Relaxed surfaces of TaNbO4 (I41)

Miller indices refer to the conventional cell with roughly a = 13.7 Å, c = 6.0 Å. A slab's termination, or an adsorbate's site, needn't be the most stable one. Unless it was free, the lattice is the bulk crystal's, which may come from another functional.

A (100) slab (16 Nb, 64 O and 16 Ta atoms), relaxed in r2SCAN with the first 40 atoms held:
96
Lattice="6.0848 0 0 0 13.6181 0 0 0 28.4254" pbc="T T F"
Nb 5.865 4.989 12.318
O 4.596 6.673 12.325
Ta 4.518 8.571 12.264
Ta 0.053 11.752 12.321
O 1.507 6.472 12.441
O 4.546 3.451 12.469
O 1.568 3.604 12.458
Nb 3.241 5.024 12.485
O 4.522 10.607 12.506
Nb 4.343 1.51 12.628
Nb 1.72 1.677 12.593
O 1.58 10.603 12.599
Ta 2.997 12.162 12.57
O 1.303 13.242 12.591
Ta 1.574 8.322 12.675
O 4.73 13.136 12.738
O 6.044 8.507 13.819
O 3.102 8.599 13.823
O 0.047 1.65 14.013
O 3.025 1.661 14.166
O 6.067 5.148 14.259
O 3.089 5.159 14.412
O 0.059 11.828 14.603
O 3.001 11.92 14.606
O 1.688 7.291 15.688
Nb 4.762 5.132 15.833
Nb 1.301 5.299 15.797
O 4.345 7.185 15.834
O 4.623 9.824 15.827
Ta 4.617 12.106 15.751
Nb 0.199 1.785 15.94
Ta 6.04 8.265 15.856
O 1.48 9.82 15.919
O 4.549 0.337 15.984
O 4.61 3.205 15.967
O 1.504 3.358 15.957
O 1.554 0.136 16.101
Nb 2.822 1.82 16.107
Ta 3.095 8.676 16.105
Ta 1.476 11.857 16.161
O 0.037 5.138 7.68
O 3.027 5.123 7.675
O 0.176 11.942 7.744
O 3.156 11.969 7.785
O 1.487 0.348 8.77
O 4.545 0.536 8.763
O 1.471 3.139 8.823
Ta 4.586 5.022 8.766
Nb 4.799 12.116 8.809
O 4.568 3.034 8.859
Ta 1.555 5.298 8.919
O 4.6 7.055 8.866
O 4.594 10.07 8.923
O 1.517 7.223 8.985
O 1.509 9.859 9.008
Nb 1.748 11.828 8.966
Ta 2.901 1.733 9.154
Ta 0.096 1.711 9.327
Nb 3.332 8.574 9.346
Nb 5.918 8.578 9.385
O 3.051 5.092 10.247
O 6.084 5.076 10.235
O 0.027 11.938 10.422
O 3.012 12.082 10.551
O 3.083 1.615 10.966
O 6.053 1.575 11.147
O 2.777 8.633 11.192
O 0.197 8.729 11.274
O 3.24 11.698 17.151
O 5.82 11.794 17.233
O 3.011 5.234 17.278
O 0.04 5.194 17.459
O 6.055 8.345 17.875
O 3.069 8.489 18.004
O 0.009 1.717 18.179
O 3.041 1.733 18.191
Nb 2.875 11.849 19.041
Ta 3.138 5.098 19.099
Nb 0.29 11.853 19.08
Ta 5.944 5.076 19.272
O 4.551 10.568 19.418
O 4.559 13.204 19.44
Ta 4.597 1.511 19.506
Nb 4.791 8.599 19.459
O 1.551 10.357 19.502
O 4.514 3.67 19.603
O 1.525 3.775 19.567
Nb 1.757 8.311 19.617
O 1.558 13.372 19.559
Ta 1.543 1.787 19.659
O 1.502 6.273 19.662
O 4.529 6.461 19.655
O 0.113 8.458 20.64
O 3.08 1.671 20.745
O 3.219 8.485 20.681
O 6.07 1.686 20.751

A (110) slab (16 Nb, 64 O and 16 Ta atoms), relaxed in r2SCAN with the first 66 atoms held:
96
Lattice="6.0848 0 0 3.0424 9.6295 0 0 0 36.2061" pbc="T T F"
O 5.866 8.635 11.762
O 3.089 3.715 11.907
O 6.067 3.614 12.022
O 7.588 6.081 12.088
O 4.61 6.196 12.188
O 4.596 1.169 12.313
O 1.507 1.393 12.372
Nb 2.822 7.275 13.069
Nb 6.284 7.182 13.212
Nb 3.241 2.448 13.364
Nb 5.865 2.355 13.508
O 4.549 8.236 14.204
O 7.638 8.461 14.264
O 1.568 3.433 14.388
O 4.546 3.549 14.489
O 3.025 6.015 14.554
O 6.132 5.915 14.67
O 2.824 0.995 14.815
O 6.252 1.024 14.994
Ta 4.518 0.216 15.563
Nb 1.72 4.891 15.655
Nb 4.343 5.034 15.748
Ta 4.617 9.379 15.678
O 3.001 8.701 16.618
O 6.071 3.899 16.71
O 6.144 8.764 16.686
O 3.075 3.839 16.934
O 7.388 6.341 17.108
O 4.73 6.52 17.079
O 1.58 1.417 17.237
O 4.522 1.485 17.174
Ta 6.138 2.425 17.853
Ta 2.997 7.09 17.887
Ta 2.997 2.54 18.319
Ta 6.138 7.204 18.353
O 4.522 8.145 19.032
O 7.665 8.212 18.969
O 4.73 3.11 19.127
O 1.303 3.288 19.098
O 3.075 5.791 19.272
O 6.144 0.866 19.52
O 6.071 5.731 19.496
O 3.001 0.929 19.588
Ta 4.617 0.25 20.528
Nb 4.343 4.595 20.458
Nb 1.72 4.739 20.551
Ta 4.518 9.413 20.643
O 6.252 8.606 21.213
O 2.824 8.635 21.391
O 6.132 3.715 21.536
O 3.025 3.614 21.652
O 4.546 6.081 21.717
O 7.653 6.196 21.818
O 1.554 1.169 21.942
O 4.549 1.393 22.002
Nb 5.865 7.275 22.698
Nb 3.241 7.182 22.842
Nb 6.284 2.448 22.994
Nb 2.822 2.355 23.137
O 7.592 8.236 23.834
O 4.596 8.461 23.894
O 4.61 3.433 24.018
O 1.504 3.549 24.118
O 6.067 6.015 24.184
O 3.089 5.915 24.299
O 5.866 0.995 24.444
O 4.526 6.462 7.438
O 7.638 6.731 7.365
Ta 6.068 7.099 8.455
Ta 3.052 6.929 8.571
O 4.519 8.158 9.232
O 7.634 8 9.482
O 6.11 5.64 9.586
O 3.034 5.421 9.676
O 3.091 0.761 9.931
O 6.005 0.85 9.986
Ta 1.498 0.278 10.852
Nb 7.382 4.606 10.895
Nb 4.74 4.764 10.998
Ta 7.562 9.434 11.008
O 3.208 8.584 11.601
O 3.208 1.045 24.605
Ta 1.477 0.195 25.198
Nb 4.74 4.865 25.208
Nb 7.382 5.023 25.311
Ta 7.582 9.351 25.354
O 6.005 8.779 26.22
O 3.091 8.869 26.275
O 3.034 4.208 26.53
O 6.11 3.99 26.62
O 1.549 1.629 26.725
O 4.519 1.471 26.974
Ta 3.052 2.701 27.635
Ta 6.068 2.531 27.751
O 1.553 2.899 28.841
O 4.526 3.167 28.768

A (100) slab (32 Nb, 128 O and 32 Ta atoms), relaxed in r2SCAN with the first 80 atoms held:
192
Lattice="12.1696 0 0 6.0848 13.6181 0 0 0 28.4254" pbc="T T F"
Ta 6.032 1.867 12.321
Ta 12.117 1.867 12.321
Ta 7.651 5.048 12.264
Ta 13.736 5.048 12.264
O 7.574 6.945 12.325
O 13.658 6.945 12.325
Nb 6.305 8.629 12.318
Nb 12.39 8.629 12.318
O 4.578 7.146 12.441
O 10.663 7.146 12.441
O 1.563 3.011 12.506
O 7.647 3.011 12.506
Nb 8.928 8.594 12.485
Nb 15.013 8.594 12.485
O 4.517 10.014 12.458
O 10.602 10.014 12.458
O 7.624 10.167 12.469
O 13.708 10.167 12.469
O 4.782 0.376 12.591
O 10.867 0.376 12.591
Ta 3.088 1.456 12.57
Ta 9.172 1.456 12.57
O 4.504 3.015 12.599
O 10.589 3.015 12.599
Nb 10.45 11.941 12.593
Nb 16.534 11.941 12.593
Nb 7.826 12.108 12.628
Nb 13.911 12.108 12.628
O 1.354 0.482 12.738
O 7.439 0.482 12.738
Ta 4.511 5.297 12.675
Ta 10.595 5.297 12.675
O 2.983 5.019 13.823
O 9.068 5.019 13.823
O 6.126 5.111 13.819
O 12.211 5.111 13.819
O 6.038 11.968 14.013
O 12.123 11.968 14.013
O 9.145 11.958 14.166
O 15.23 11.958 14.166
O 6.102 8.47 14.259
O 12.187 8.47 14.259
O 9.08 8.459 14.412
O 15.165 8.459 14.412
O 3.084 1.698 14.606
O 9.169 1.698 14.606
O 6.026 1.79 14.603
O 12.11 1.79 14.603
O 4.397 6.327 15.688
O 10.482 6.327 15.688
Ta 1.468 1.512 15.751
Ta 7.553 1.512 15.751
O 7.547 3.794 15.827
O 13.632 3.794 15.827
O 7.824 6.433 15.834
O 13.909 6.433 15.834
Nb 4.784 8.319 15.797
Nb 10.869 8.319 15.797
Nb 7.407 8.486 15.833
Nb 13.492 8.486 15.833
O 4.605 3.798 15.919
O 10.69 3.798 15.919
Ta 6.13 5.353 15.856
Ta 12.215 5.353 15.856
Nb 5.886 11.834 15.94
Nb 11.971 11.834 15.94
O 10.666 10.26 15.957
O 16.751 10.26 15.957
O 7.559 10.413 15.967
O 13.644 10.413 15.967
O 7.62 13.281 15.984
O 13.705 13.281 15.984
Ta 2.989 4.943 16.105
Ta 9.074 4.943 16.105
Nb 9.347 11.798 16.107
Nb 15.432 11.798 16.107
O 10.616 13.482 16.101
O 16.701 13.482 16.101
Ta 4.609 1.761 16.161
Ta 10.694 1.761 16.161
O 2.958 1.611 7.426
O 6.039 1.571 7.635
O 6.079 8.428 7.683
O 15.229 8.44 7.666
O 9.154 8.519 7.698
O 12.135 8.525 7.7
O 12.066 1.696 7.764
O 9.094 1.607 7.857
O 13.852 13.009 8.593
O 10.719 13.161 8.63
O 7.432 13.038 8.675
Nb 7.359 1.404 8.795
Nb 10.644 1.789 8.844
Ta 7.601 8.588 8.79
Ta 13.692 8.567 8.776
O 16.786 10.383 8.766
O 16.773 13.232 8.838
Nb 1.722 1.43 8.919
Nb 4.216 1.619 8.907
O 7.547 3.506 8.92
O 4.574 6.323 8.933
O 7.566 6.53 8.897
O 13.65 6.545 8.886
Ta 4.548 8.259 8.893
Ta 10.633 8.361 8.942
O 7.623 10.576 8.875
O 13.686 10.552 8.878
O 10.673 10.669 8.905
O 13.658 3.516 8.953
O 4.453 3.653 9.041
O 10.61 3.773 9.013
O 10.665 6.44 9.017
Ta 9.139 12.063 9.113
Ta 15.408 11.808 9.162
Nb 2.787 4.992 9.337
Ta 12.237 12.002 9.293
Nb 6.244 4.977 9.383
Nb 8.824 5.005 9.35
Nb 12.362 5.023 9.387
Ta 5.933 11.82 9.365
O 6.073 8.517 10.237
O 15.226 8.487 10.239
O 12.177 8.556 10.245
O 9.12 8.533 10.262
O 6.069 1.688 10.456
O 12.142 1.673 10.453
O 9.169 1.504 10.65
O 2.988 1.511 10.666
O 9.112 12.072 10.938
O 15.142 11.968 10.972
O 12.212 12.072 11.121
O 3.3 5.036 11.186
O 9.385 5.03 11.19
O 6.129 12.012 11.18
O 5.88 4.87 11.269
O 11.973 4.873 11.27
O 6.343 1.773 17.239
O 12.427 1.781 17.236
O 2.845 1.937 17.155
O 8.923 1.937 17.157
O 15.256 8.415 17.245
O 9.169 8.356 17.304
O 6.07 8.355 17.488
O 12.1 8.46 17.454
O 6.03 5.298 17.759
O 12.21 5.306 17.776
O 3.015 5.136 17.973
O 9.112 5.121 17.97
O 6.078 11.894 18.163
O 9.136 11.872 18.18
O 12.183 11.941 18.186
O 15.2 11.91 18.189
Nb 3.235 1.786 19.038
Nb 9.286 1.832 19.043
Nb 5.829 1.817 19.088
Nb 11.868 1.803 19.076
Ta 9.195 8.424 19.132
Ta 15.061 8.607 19.061
Ta 6.096 8.365 19.312
Ta 12.366 8.619 19.263
O 1.538 0.368 19.409
O 1.484 3.036 19.413
O 7.494 3.156 19.384
O 4.523 0.265 19.541
O 10.608 0.278 19.527
O 7.617 0.486 19.492
O 4.53 3.292 19.474
O 10.591 3.303 19.503
Nb 7.258 5.19 19.519
Nb 4.764 5.379 19.506
O 7.631 9.758 19.52
O 10.644 9.875 19.548
Ta 7.591 12.066 19.484
Ta 13.676 12.168 19.532
Nb 13.687 5.02 19.581
Nb 10.402 5.405 19.629
O 13.731 7.195 19.588
O 4.581 9.851 19.55
Ta 16.728 11.839 19.636
O 13.745 10.044 19.659
Ta 10.65 11.86 19.65
O 7.677 7.266 19.796
O 4.39 7.389 19.75
O 10.81 7.418 19.832
O 12.137 5.202 20.568
O 2.939 5.113 20.662
O 6.111 11.908 20.727
O 9.092 11.902 20.725
O 15.206 11.999 20.742
O 9.082 5.238 20.788
O 12.187 11.987 20.759
O 6 5.198 21
